Relaxed structures from a DFT study of an adatom of In on free-standing monolayer 1T-HfS2

They can include metastable forms and reference structures, such as a clean host or a free molecule. Learned potentials proposed many of the starting structures, and made any amorphous part.

A slab (Hf36InS72, charge +2, net moment 1 μB), relaxed in r2SCAN+rVV10:
109
Lattice="21.7999 0 0 -10.8999 18.8793 0 0 0 19" pbc="T T F"
S 1.89 1.091 7.216
S 19.912 1.091 7.216
S 10.901 16.699 7.216
S 0.001 4.181 7.345
S -7.278 16.789 7.345
S 7.28 16.789 7.343
S 5.505 1.088 7.352
S 9.094 1.071 7.416
S 12.706 1.071 7.415
S 16.297 1.088 7.351
S 3.694 4.223 7.352
S 7.293 4.21 7.431
S 14.508 4.211 7.43
S 18.107 4.224 7.351
S -1.829 7.34 7.373
S 1.83 7.339 7.373
S 5.475 7.34 7.415
S 16.326 7.34 7.415
S -3.646 10.481 7.387
S 0 10.487 7.371
S 3.647 10.481 7.386
S 7.281 10.469 7.415
S 10.901 10.459 7.43
S 14.52 10.469 7.415
S -5.459 13.626 7.373
S -1.818 13.637 7.371
S 1.819 13.636 7.37
S 5.459 13.625 7.372
S 9.09 13.57 7.351
S 12.711 13.57 7.352
S -3.629 16.795 7.373
S 0 16.797 7.386
S 3.629 16.795 7.372
S 10.9 4.208 7.454
S 9.094 7.336 7.454
S 12.706 7.336 7.454
Hf 0.001 0.001 8.349
Hf 3.725 0.039 8.702
Hf 18.076 0.039 8.701
Hf 1.896 3.207 8.703
Hf 19.905 3.207 8.701
Hf 9.072 15.635 8.701
Hf 12.729 15.635 8.703
Hf 10.9 -0.001 8.843
Hf 16.302 3.175 8.849
Hf -3.647 6.328 8.83
Hf 0.001 6.314 8.786
Hf 3.649 6.328 8.831
Hf -5.449 9.441 8.843
Hf -1.813 9.449 8.806
Hf 1.814 9.449 8.806
Hf 5.45 9.441 8.843
Hf 10.901 12.531 8.849
Hf -7.243 12.557 8.83
Hf -3.623 12.585 8.806
Hf 0 12.587 8.807
Hf 3.624 12.585 8.805
Hf 7.244 12.557 8.83
Hf -5.432 15.723 8.786
Hf -1.81 15.726 8.806
Hf 1.811 15.726 8.805
Hf 5.433 15.723 8.784
Hf -3.595 18.875 8.831
Hf 3.596 18.875 8.829
Hf 5.499 3.175 8.851
Hf 9.098 3.153 8.887
Hf 12.702 3.153 8.886
Hf 7.28 6.303 8.887
Hf 10.9 6.294 8.911
Hf 14.521 6.303 8.886
Hf 9.082 9.424 8.886
Hf 12.719 9.424 8.886
S 0.001 2.011 10.084
S -9.158 17.874 10.084
S 9.159 17.874 10.083
S 3.598 2.077 10.195
S 18.203 2.077 10.194
S -1.808 5.205 10.212
S 1.809 5.205 10.212
S 0.001 8.375 10.239
S -1.815 11.539 10.245
S 1.816 11.539 10.245
S -7.297 14.711 10.212
S -3.647 14.693 10.239
S 0.001 14.683 10.245
S 3.648 14.693 10.238
S 7.297 14.711 10.211
S 10.9 14.726 10.194
S -5.488 17.844 10.212
S 5.489 17.844 10.211
S 7.253 2.083 10.29
S 10.901 2.08 10.311
S 14.548 2.083 10.289
S 5.431 5.24 10.29
S 9.076 5.24 10.333
S 12.725 5.24 10.332
S 16.37 5.24 10.289
S -3.618 8.392 10.268
S 3.619 8.393 10.268
S 7.252 8.4 10.311
S 10.9 8.401 10.332
S 14.549 8.4 10.311
S -5.441 11.55 10.268
S 5.442 11.551 10.268
S 9.078 11.558 10.289
S 12.723 11.558 10.289
S -1.823 17.817 10.268
S 1.824 17.817 10.268
In -0.001 0.001 11.784

A slab (Hf36InS72, charge +2, net moment 1 μB), relaxed in r2SCAN+rVV10:
109
Lattice="21.7999 0 0 -10.8999 18.8793 0 0 0 19" pbc="T T F"
S 19.985 1.049 6.955
S 1.833 1.066 6.99
S 5.456 1.06 7.023
S 9.084 1.059 7.029
S 12.711 1.06 7.022
S 16.335 1.066 6.987
S 0.024 4.2 6.989
S 3.649 4.204 7.026
S 7.27 4.202 7.044
S 10.898 4.202 7.043
S 14.519 4.205 7.025
S 18.145 4.201 6.988
S -1.816 7.341 7.008
S 1.829 7.342 7.023
S 5.457 7.341 7.044
S 12.711 7.342 7.043
S 16.338 7.342 7.022
S -3.637 10.487 7.014
S 0.005 10.487 7.014
S 3.642 10.484 7.028
S 7.271 10.484 7.043
S 10.897 10.484 7.043
S 14.526 10.484 7.029
S -5.453 13.633 7.014
S -1.816 13.635 7.011
S 1.821 13.633 7.014
S 5.457 13.625 7.022
S 9.084 13.618 7.026
S 12.711 13.625 7.023
S -7.267 16.783 7.009
S -3.633 16.787 7.014
S 0 16.787 7.014
S 3.635 16.782 7.007
S 7.275 16.76 6.988
S 10.894 16.76 6.989
S 9.084 7.342 7.052
Hf -1.816 3.172 8.35
Hf 7.246 18.867 8.349
Hf 1.854 3.168 8.431
Hf 16.314 3.168 8.429
Hf -3.637 6.308 8.442
Hf 0.005 6.308 8.443
Hf -1.816 9.446 8.445
Hf -3.631 12.587 8.448
Hf -0.001 12.587 8.448
Hf -9.072 15.722 8.443
Hf -5.444 15.73 8.445
Hf -1.816 15.731 8.448
Hf 1.812 15.73 8.444
Hf 5.44 15.722 8.442
Hf 9.084 15.691 8.431
Hf -10.877 18.867 8.352
Hf -7.251 18.876 8.443
Hf 3.62 18.876 8.442
Hf 7.272 -0.002 8.457
Hf 10.896 -0.002 8.457
Hf 5.466 3.148 8.478
Hf 9.084 3.148 8.479
Hf 12.702 3.148 8.477
Hf 3.642 6.306 8.478
Hf 7.27 6.295 8.491
Hf 10.898 6.295 8.491
Hf 14.526 6.306 8.477
Hf -5.45 9.445 8.457
Hf 1.818 9.445 8.457
Hf 5.452 9.439 8.479
Hf 9.084 9.436 8.491
Hf 12.716 9.439 8.479
Hf -7.262 12.583 8.457
Hf 3.63 12.584 8.456
Hf 7.26 12.573 8.477
Hf 10.908 12.573 8.478
S -0.024 2.084 9.857
S 3.619 2.094 9.89
S 7.266 2.09 9.911
S 10.903 2.09 9.91
S 14.549 2.094 9.888
S 18.191 2.084 9.855
S -1.816 5.215 9.858
S 1.806 5.234 9.89
S 5.445 5.241 9.918
S 9.084 5.24 9.925
S 12.723 5.241 9.917
S 16.362 5.234 9.888
S -3.628 8.384 9.887
S -0.004 8.385 9.887
S 3.626 8.394 9.911
S 7.263 8.394 9.925
S 10.905 8.393 9.925
S 14.542 8.394 9.91
S -5.446 11.54 9.893
S -1.816 11.536 9.886
S 1.814 11.54 9.893
S 5.444 11.543 9.91
S 9.084 11.544 9.917
S 12.724 11.543 9.911
S -7.269 14.692 9.888
S -3.634 14.685 9.886
S 0.002 14.685 9.886
S 3.637 14.692 9.887
S 7.271 14.7 9.889
S 10.897 14.699 9.89
S -9.108 17.846 9.859
S -5.457 17.83 9.888
S -1.816 17.827 9.893
S 1.826 17.83 9.887
S 5.477 17.846 9.857
S 9.084 17.859 9.856
In 19.982 1.05 12.045

A slab (Hf36InS72, net moment 1 μB), relaxed in r2SCAN+rVV10:
109
Lattice="21.7999 0 0 -10.8999 18.8793 0 0 0 19" pbc="T T F"
S 1.866 1.076 7.019
S 19.941 1.075 7.014
S 10.902 16.733 7.009
S 5.479 1.069 7.112
S 16.326 1.069 7.114
S 0.004 4.204 7.096
S 3.666 4.213 7.107
S 18.14 4.213 7.106
S -1.822 7.348 7.131
S 1.828 7.347 7.13
S -3.636 10.487 7.148
S 0.003 10.491 7.139
S 3.642 10.486 7.149
S -5.448 13.628 7.135
S -1.814 13.637 7.142
S 1.819 13.636 7.143
S 5.454 13.628 7.132
S 9.09 13.601 7.117
S 12.717 13.601 7.115
S -7.259 16.783 7.101
S -3.624 16.789 7.129
S 0.002 16.79 7.147
S 3.63 16.788 7.127
S 7.267 16.783 7.1
S 9.092 1.061 7.154
S 12.713 1.06 7.151
S 7.282 4.205 7.161
S 10.902 4.202 7.168
S 14.523 4.206 7.16
S 5.466 7.344 7.157
S 9.09 7.34 7.173
S 12.714 7.34 7.174
S 16.34 7.344 7.154
S 7.275 10.478 7.153
S 10.903 10.474 7.163
S 14.53 10.479 7.153
Hf 0.003 -0.001 8.284
Hf 3.67 0.015 8.502
Hf 18.135 0.015 8.499
Hf 1.847 3.169 8.497
Hf 19.958 3.168 8.493
Hf 0.003 6.299 8.549
Hf 9.081 15.695 8.496
Hf 12.725 15.696 8.494
Hf 7.281 0.002 8.579
Hf 10.902 0.002 8.591
Hf 14.523 0.001 8.578
Hf 9.089 3.147 8.606
Hf 12.714 3.147 8.605
Hf 5.468 3.155 8.581
Hf 16.336 3.155 8.581
Hf -3.636 6.302 8.576
Hf 3.642 6.301 8.577
Hf 7.273 6.293 8.608
Hf 10.902 6.29 8.62
Hf 14.531 6.293 8.606
Hf -5.447 9.438 8.592
Hf -1.813 9.442 8.576
Hf 1.819 9.441 8.577
Hf 5.452 9.438 8.594
Hf 9.085 9.432 8.609
Hf 12.719 9.432 8.609
Hf -7.255 12.576 8.58
Hf -3.627 12.587 8.577
Hf 0.003 12.588 8.581
Hf 3.632 12.587 8.577
Hf 7.259 12.575 8.579
Hf 10.902 12.565 8.586
Hf -5.44 15.731 8.554
Hf -1.812 15.735 8.578
Hf 1.817 15.734 8.577
Hf 5.445 15.731 8.553
S 0.001 2.037 9.906
S -9.135 17.858 9.906
S 9.137 17.859 9.904
S 3.607 2.082 9.969
S 7.257 2.09 10.033
S 10.902 2.089 10.04
S 14.548 2.09 10.031
S 18.197 2.082 9.967
S -1.806 5.213 9.981
S 1.809 5.214 9.981
S 5.44 5.236 10.03
S 16.365 5.236 10.026
S -3.624 8.384 10.024
S 0.002 8.375 10.005
S 3.629 8.385 10.026
S 7.262 8.393 10.042
S 14.542 8.392 10.041
S -5.448 11.545 10.024
S -1.816 11.536 10.017
S 1.821 11.536 10.018
S 5.452 11.545 10.022
S 12.72 11.55 10.028
S 9.085 11.55 10.029
S -7.289 14.706 9.987
S -3.643 14.69 10.008
S 0.003 14.685 10.021
S 3.648 14.69 10.007
S 7.293 14.706 9.986
S 10.902 14.715 9.968
S -5.477 17.837 9.984
S -1.821 17.827 10.025
S 1.826 17.826 10.022
S 5.482 17.837 9.984
S 9.081 5.24 10.051
S 12.724 5.24 10.052
S 10.902 8.394 10.055
In 0.003 0.005 11.991

A slab (Hf36InS72, net moment 1 μB), relaxed in r2SCAN+rVV10:
109
Lattice="21.7999 0 0 -10.8999 18.8793 0 0 0 19" pbc="T T F"
S 19.978 1.05 7.036
S 1.845 1.065 7.079
S 5.464 1.059 7.148
S 12.7 1.058 7.146
S 16.323 1.065 7.076
S 0.026 4.215 7.083
S 3.658 4.211 7.129
S 14.506 4.212 7.135
S 18.139 4.211 7.071
S -1.818 7.353 7.129
S 1.831 7.351 7.149
S 16.334 7.351 7.148
S 5.448 13.618 7.146
S 9.083 13.605 7.131
S 12.716 13.618 7.146
S -7.258 16.777 7.13
S 3.623 16.777 7.123
S 7.264 16.752 7.08
S 10.899 16.751 7.071
S 9.083 1.056 7.163
S 7.272 4.204 7.172
S 10.893 4.202 7.165
S 5.459 7.344 7.17
S 9.082 7.342 7.182
S 12.707 7.344 7.168
S -3.637 10.494 7.162
S 0.001 10.493 7.158
S 3.637 10.486 7.166
S 7.268 10.48 7.165
S 10.896 10.48 7.169
S 14.528 10.486 7.16
S -5.448 13.631 7.159
S -1.818 13.636 7.171
S 1.813 13.631 7.16
S -3.629 16.782 7.156
S -0.007 16.782 7.161
Hf -1.817 3.175 8.43
Hf -10.876 18.865 8.426
Hf 7.243 18.866 8.431
Hf 1.859 3.171 8.519
Hf 16.31 3.171 8.519
Hf 9.085 15.686 8.517
Hf 10.895 -0.001 8.595
Hf 14.52 0 8.554
Hf 5.467 3.146 8.601
Hf 9.084 3.149 8.61
Hf 12.702 3.147 8.598
Hf -3.639 6.305 8.557
Hf 0.003 6.308 8.557
Hf 3.641 6.307 8.602
Hf 7.271 6.295 8.619
Hf 10.899 6.296 8.619
Hf 14.526 6.307 8.599
Hf -5.451 9.444 8.596
Hf -1.819 9.444 8.589
Hf 1.816 9.445 8.596
Hf 5.452 9.439 8.61
Hf 9.085 9.437 8.618
Hf 12.717 9.439 8.609
Hf -7.263 12.584 8.595
Hf -3.634 12.587 8.606
Hf -0.003 12.588 8.605
Hf 3.629 12.585 8.594
Hf 7.26 12.574 8.598
Hf 10.91 12.572 8.598
Hf -9.074 15.723 8.555
Hf -5.446 15.73 8.588
Hf -1.818 15.732 8.606
Hf 1.814 15.733 8.586
Hf 5.441 15.724 8.554
Hf -7.253 18.876 8.557
Hf -3.63 18.877 8.596
S -0.026 2.082 9.94
S 18.192 2.084 9.935
S 9.085 17.861 9.936
S 3.609 2.096 9.996
S 7.262 2.094 10.047
S 10.907 2.093 10.04
S 14.56 2.096 10.002
S -1.815 5.202 9.958
S 1.803 5.223 9.999
S 5.443 5.24 10.041
S 12.727 5.239 10.04
S 16.364 5.224 10
S -3.629 8.372 10.026
S -0.003 8.373 10.02
S 3.628 8.389 10.047
S 14.541 8.389 10.042
S -5.451 11.537 10.038
S -1.817 11.531 10.041
S 1.82 11.537 10.038
S 5.45 11.546 10.041
S 9.085 11.548 10.038
S 12.718 11.545 10.043
S -7.281 14.697 10.024
S -3.639 14.688 10.039
S 0.007 14.689 10.043
S 3.648 14.696 10.017
S 7.279 14.708 10.001
S 10.89 14.706 9.995
S -5.467 17.836 10.022
S -1.815 17.833 10.038
S 1.835 17.837 10.02
S -9.119 17.852 9.957
S 5.488 17.852 9.957
S 9.085 5.241 10.056
S 7.265 8.393 10.054
S 10.904 8.393 10.059
In 19.993 1.05 11.964

A slab (Hf36InS72, charge +1), relaxed in r2SCAN+rVV10:
109
Lattice="21.7999 0 0 -10.8999 18.8793 0 0 0 19" pbc="T T F"
S 16.33 1.071 7.033
S 19.989 1.053 7.004
S 18.144 4.211 7.047
S 7.275 16.754 7.034
S 10.902 16.755 7.047
S 1.842 1.069 7.057
S 5.458 1.061 7.107
S 9.079 1.06 7.108
S 12.703 1.062 7.084
S 0.029 4.208 7.057
S 3.654 4.209 7.107
S 7.268 4.204 7.128
S 10.892 4.206 7.12
S 14.511 4.214 7.089
S -1.815 7.348 7.092
S 1.831 7.344 7.108
S 5.457 7.34 7.129
S 9.082 7.342 7.137
S 12.708 7.346 7.129
S 16.337 7.35 7.107
S -3.638 10.49 7.113
S 0.002 10.487 7.105
S 3.64 10.479 7.109
S 7.271 10.477 7.121
S 10.899 10.48 7.129
S 14.527 10.485 7.124
S -5.452 13.631 7.113
S -1.821 13.633 7.106
S 1.815 13.628 7.09
S 5.455 13.617 7.085
S 9.088 13.607 7.09
S 12.717 13.62 7.107
S -7.261 16.78 7.092
S -3.635 16.785 7.104
S -0.008 16.784 7.09
S 3.628 16.779 7.063
Hf -1.817 3.176 8.4
Hf -10.876 18.864 8.4
Hf 7.242 18.866 8.386
Hf 10.894 -0.001 8.527
Hf 12.699 3.149 8.544
Hf 1.857 3.171 8.499
Hf 16.309 3.171 8.478
Hf -3.639 6.311 8.518
Hf 0.004 6.31 8.523
Hf -1.816 9.448 8.538
Hf 1.817 9.447 8.543
Hf -3.63 12.588 8.55
Hf -0.001 12.588 8.537
Hf 3.629 12.585 8.528
Hf 7.259 12.571 8.545
Hf -9.07 15.72 8.518
Hf -5.443 15.73 8.538
Hf -1.815 15.732 8.537
Hf 1.812 15.731 8.511
Hf 5.439 15.723 8.492
Hf 9.085 15.683 8.479
Hf -7.252 18.876 8.523
Hf -3.629 18.877 8.541
Hf 3.616 18.877 8.492
Hf 5.467 3.147 8.563
Hf 9.083 3.149 8.559
Hf 3.642 6.308 8.564
Hf 7.27 6.296 8.577
Hf 10.896 6.296 8.574
Hf 14.524 6.308 8.557
Hf -5.45 9.446 8.553
Hf 5.451 9.439 8.56
Hf 9.083 9.436 8.574
Hf 12.716 9.439 8.57
Hf -7.26 12.583 8.553
Hf 10.909 12.57 8.557
S -0.029 2.082 9.911
S 14.554 2.091 9.941
S 18.189 2.08 9.898
S -1.819 5.205 9.925
S 3.642 14.698 9.949
S 7.271 14.706 9.942
S -9.119 17.849 9.925
S 1.833 17.833 9.948
S 5.481 17.849 9.9
S 9.079 17.86 9.898
S 3.613 2.095 9.967
S 7.267 2.09 9.994
S 10.907 2.088 9.982
S 1.804 5.229 9.967
S 5.444 5.241 10.002
S 9.085 5.238 10.007
S 12.725 5.235 9.992
S 16.362 5.224 9.955
S -3.627 8.378 9.976
S -0.003 8.381 9.974
S 3.626 8.395 9.995
S 7.262 8.395 10.008
S 10.902 8.392 10.01
S 14.54 8.389 9.999
S -5.447 11.54 9.992
S -1.812 11.536 9.981
S 1.819 11.543 9.975
S 5.445 11.549 9.983
S 9.079 11.549 9.993
S 12.718 11.545 9.999
S -7.275 14.697 9.976
S -3.633 14.689 9.981
S 0.009 14.69 9.967
S 10.888 14.706 9.955
S -5.46 17.834 9.973
S -1.811 17.831 9.974
In 19.973 1.045 11.996

A slab (Hf36InS72, charge +1), relaxed in r2SCAN+rVV10:
109
Lattice="21.7999 0 0 -10.8999 18.8793 0 0 0 19" pbc="T T F"
S 1.861 1.07 6.985
S 19.944 1.071 6.979
S 10.903 16.732 6.985
S 5.479 1.069 7.09
S 9.089 1.064 7.131
S 12.708 1.064 7.123
S 16.322 1.069 7.076
S 0.002 4.196 7.053
S 3.669 4.209 7.082
S 7.283 4.204 7.141
S 14.517 4.205 7.133
S 18.135 4.21 7.075
S -1.826 7.344 7.085
S 1.829 7.343 7.086
S 5.469 7.34 7.125
S 16.333 7.343 7.122
S -3.644 10.485 7.105
S 0 10.489 7.09
S 3.645 10.483 7.101
S 7.278 10.474 7.125
S 10.901 10.47 7.139
S 14.524 10.476 7.128
S -5.455 13.628 7.098
S -1.819 13.638 7.096
S 1.818 13.636 7.09
S 5.456 13.625 7.087
S 9.089 13.6 7.082
S 12.715 13.601 7.088
S -7.264 16.781 7.067
S -3.629 16.791 7.099
S -0.002 16.794 7.106
S 3.628 16.79 7.087
S 7.268 16.781 7.055
S 10.899 4.204 7.158
S 9.091 7.338 7.158
S 12.709 7.339 7.157
Hf 0 0 8.251
Hf 3.668 0.013 8.466
Hf 7.281 -0.001 8.55
Hf 14.518 -0.001 8.536
Hf 18.131 0.012 8.454
Hf 1.845 3.173 8.455
Hf 16.331 3.158 8.545
Hf 19.955 3.173 8.451
Hf -3.639 6.307 8.535
Hf 0.001 6.305 8.501
Hf 3.641 6.307 8.539
Hf -1.815 9.445 8.526
Hf 1.817 9.445 8.524
Hf -7.256 12.574 8.547
Hf -3.628 12.585 8.533
Hf 0.002 12.587 8.526
Hf 3.631 12.585 8.525
Hf 7.259 12.574 8.539
Hf -5.44 15.728 8.518
Hf -1.812 15.73 8.534
Hf 1.815 15.73 8.526
Hf 5.443 15.728 8.503
Hf 9.078 15.695 8.458
Hf 12.725 15.695 8.465
Hf 10.9 0.001 8.559
Hf 9.089 3.149 8.59
Hf 5.468 3.157 8.557
Hf 12.711 3.15 8.584
Hf 7.273 6.296 8.589
Hf 10.9 6.293 8.608
Hf 14.529 6.297 8.583
Hf -5.449 9.44 8.558
Hf 5.451 9.439 8.556
Hf 9.084 9.433 8.588
Hf 12.718 9.433 8.588
Hf 10.902 12.563 8.554
S 0 2.042 9.861
S 3.601 2.083 9.934
S 18.199 2.081 9.925
S -1.805 5.216 9.934
S 1.806 5.217 9.937
S -7.287 14.706 9.949
S 7.285 14.707 9.938
S 10.898 14.718 9.934
S -5.479 17.837 9.95
S 5.481 17.836 9.936
S -9.136 17.861 9.871
S 9.134 17.86 9.864
S 7.253 2.089 10.002
S 10.903 2.087 10.016
S 14.55 2.087 9.991
S 5.433 5.239 9.998
S 9.077 5.241 10.034
S 12.726 5.24 10.03
S 16.369 5.237 9.99
S -3.62 8.387 9.978
S 0.001 8.378 9.955
S 3.622 8.389 9.979
S 7.256 8.398 10.017
S 10.901 8.399 10.033
S 14.544 8.395 10.015
S -5.446 11.546 9.985
S -1.813 11.536 9.967
S 1.817 11.537 9.963
S 5.447 11.549 9.979
S 9.08 11.555 9.997
S 12.718 11.554 10
S -3.642 14.689 9.967
S 0.003 14.682 9.967
S 3.645 14.69 9.956
S -1.821 17.823 9.987
S 1.827 17.822 9.98
In -0.013 0.019 12.021

A slab (Hf36InS72, charge +2, net moment 1 μB), relaxed in HSE06:
109
Lattice="21.8967 0 0 -10.9484 18.9631 0 0 0 19" pbc="T T F"
S 1.902 1.099 7.232
S 20 1.099 7.225
S 10.951 16.772 7.223
S 5.527 1.093 7.369
S 9.131 1.074 7.423
S 12.762 1.075 7.417
S 16.37 1.094 7.356
S 0.002 4.194 7.367
S 3.71 4.241 7.37
S 7.321 4.227 7.441
S 14.574 4.229 7.433
S 18.189 4.242 7.363
S -1.835 7.37 7.387
S 1.837 7.368 7.388
S 5.495 7.37 7.424
S 16.402 7.373 7.422
S -3.66 10.528 7.396
S 0 10.531 7.381
S 3.661 10.525 7.392
S 7.311 10.514 7.416
S 10.949 10.506 7.431
S 14.587 10.517 7.421
S 9.132 13.63 7.354
S 12.769 13.631 7.359
S -5.483 13.688 7.384
S -1.828 13.697 7.379
S 1.825 13.695 7.374
S 5.483 13.686 7.373
S -7.315 16.869 7.363
S -3.648 16.87 7.385
S -0.002 16.871 7.391
S 3.646 16.869 7.373
S 7.318 16.868 7.352
S 10.947 4.224 7.456
S 9.132 7.367 7.455
S 12.764 7.369 7.454
Hf 0.001 0.001 8.35
Hf 3.744 0.042 8.716
Hf 18.154 0.042 8.704
Hf 1.908 3.221 8.718
Hf 19.989 3.221 8.713
Hf 9.114 15.7 8.702
Hf 12.784 15.7 8.709
Hf 10.949 -0.001 8.843
Hf 0 6.34 8.799
Hf -3.664 6.356 8.839
Hf 3.665 6.357 8.843
Hf -5.473 9.482 8.847
Hf -1.821 9.491 8.814
Hf 1.822 9.491 8.813
Hf 5.473 9.482 8.844
Hf -7.275 12.611 8.835
Hf -3.639 12.641 8.812
Hf 0 12.642 8.81
Hf 3.64 12.64 8.803
Hf 7.276 12.611 8.827
Hf 10.949 12.583 8.849
Hf -5.458 15.794 8.795
Hf -1.818 15.795 8.81
Hf 1.819 15.795 8.803
Hf 5.458 15.793 8.781
Hf -3.611 18.959 8.841
Hf 3.611 18.958 8.828
Hf 5.526 3.19 8.864
Hf 9.139 3.167 8.889
Hf 12.758 3.167 8.884
Hf 16.371 3.19 8.852
Hf 7.313 6.331 8.89
Hf 10.949 6.321 8.906
Hf 14.585 6.331 8.885
Hf 9.122 9.465 8.882
Hf 12.775 9.465 8.884
S -0.002 2.01 10.095
S -9.208 17.956 10.093
S 9.204 17.956 10.086
S 3.617 2.087 10.206
S 18.279 2.085 10.196
S -1.819 5.227 10.22
S 1.818 5.228 10.223
S 0.001 8.413 10.245
S -1.822 11.591 10.248
S 1.826 11.592 10.244
S 0.003 14.749 10.243
S -7.331 14.774 10.216
S -3.662 14.757 10.242
S 3.665 14.758 10.231
S 7.329 14.775 10.205
S 10.946 14.787 10.193
S -5.511 17.923 10.22
S 5.512 17.922 10.206
S 7.29 2.093 10.295
S 10.951 2.089 10.308
S 14.609 2.092 10.285
S 5.459 5.266 10.296
S 9.119 5.265 10.329
S 12.78 5.263 10.325
S 16.438 5.263 10.289
S -3.636 8.43 10.272
S 3.637 8.433 10.272
S 7.286 8.439 10.308
S 10.948 8.437 10.324
S 14.611 8.436 10.308
S -5.466 11.6 10.27
S 5.466 11.603 10.263
S 9.117 11.607 10.283
S 12.777 11.605 10.286
S -1.827 17.896 10.27
S 1.832 17.895 10.263
In 10.944 18.958 11.777

A slab (Hf36InS72, charge +1), relaxed in HSE06:
109
Lattice="21.8967 0 0 -10.9484 18.9631 0 0 0 19" pbc="T T F"
S 1.844 1.072 7.01
S 16.403 1.072 7.013
S 20.072 1.053 6.968
S 0.026 4.221 7.009
S 18.22 4.221 7.01
S -1.825 7.376 7.033
S -3.655 10.534 7.044
S 0.005 10.534 7.044
S -5.478 13.692 7.045
S -1.825 13.696 7.044
S 1.828 13.692 7.047
S 7.305 16.83 7.014
S 10.941 16.829 7.011
S -7.299 16.856 7.035
S -3.649 16.861 7.046
S -0.001 16.861 7.048
S 3.649 16.856 7.039
S 5.482 1.066 7.054
S 9.123 1.065 7.064
S 12.765 1.066 7.057
S 3.668 4.225 7.057
S 7.302 4.222 7.082
S 10.944 4.222 7.082
S 14.579 4.225 7.059
S 1.84 7.375 7.052
S 5.482 7.374 7.081
S 9.123 7.375 7.094
S 12.764 7.374 7.081
S 16.406 7.376 7.052
S 3.659 10.529 7.063
S 7.304 10.528 7.083
S 10.943 10.528 7.082
S 14.588 10.529 7.062
S 5.481 13.682 7.057
S 9.123 13.674 7.06
S 12.766 13.682 7.054
Hf -1.825 3.187 8.359
Hf 1.864 3.183 8.449
Hf -10.927 18.949 8.36
Hf 7.276 18.95 8.362
Hf 5.491 3.16 8.509
Hf 9.123 3.162 8.513
Hf 12.756 3.161 8.51
Hf 16.384 3.183 8.453
Hf -3.654 6.337 8.462
Hf 0.004 6.337 8.462
Hf 3.658 6.335 8.508
Hf 7.302 6.323 8.527
Hf 10.945 6.323 8.527
Hf 14.589 6.335 8.508
Hf -5.475 9.487 8.483
Hf -1.825 9.488 8.468
Hf 1.824 9.488 8.483
Hf 5.475 9.481 8.512
Hf 9.123 9.478 8.528
Hf 12.772 9.48 8.511
Hf -7.294 12.639 8.484
Hf -3.648 12.643 8.475
Hf -0.002 12.643 8.476
Hf 3.644 12.639 8.486
Hf 7.29 12.627 8.511
Hf 10.956 12.627 8.511
Hf -9.112 15.79 8.465
Hf -5.469 15.799 8.47
Hf -1.825 15.801 8.477
Hf 1.819 15.799 8.473
Hf 5.462 15.791 8.469
Hf 9.123 15.756 8.454
Hf -7.285 18.959 8.464
Hf -3.645 18.96 8.485
Hf -0.006 18.96 8.487
Hf 3.633 18.959 8.468
S -0.03 2.09 9.863
S 3.63 2.102 9.908
S 7.296 2.097 9.938
S 10.951 2.097 9.939
S 14.617 2.102 9.912
S 18.276 2.09 9.865
S -1.825 5.234 9.868
S 1.809 5.254 9.907
S 5.466 5.263 9.945
S 12.781 5.263 9.946
S 16.437 5.254 9.909
S -3.644 8.419 9.906
S -0.006 8.419 9.906
S 3.639 8.431 9.937
S 14.608 8.43 9.936
S -5.47 11.59 9.915
S -1.825 11.585 9.907
S 1.82 11.59 9.917
S 5.466 11.595 9.939
S 9.123 11.597 9.947
S 12.781 11.595 9.937
S -7.304 14.758 9.908
S -3.652 14.75 9.908
S 0.002 14.75 9.91
S 3.654 14.758 9.911
S 7.303 14.768 9.912
S 10.944 14.768 9.911
S -9.154 17.926 9.869
S -5.485 17.909 9.908
S -1.825 17.905 9.918
S 1.835 17.909 9.911
S 5.504 17.927 9.873
S 9.123 17.944 9.865
S 9.123 5.262 9.956
S 7.293 8.431 9.956
S 10.953 8.431 9.956
In 20.08 1.054 12.032
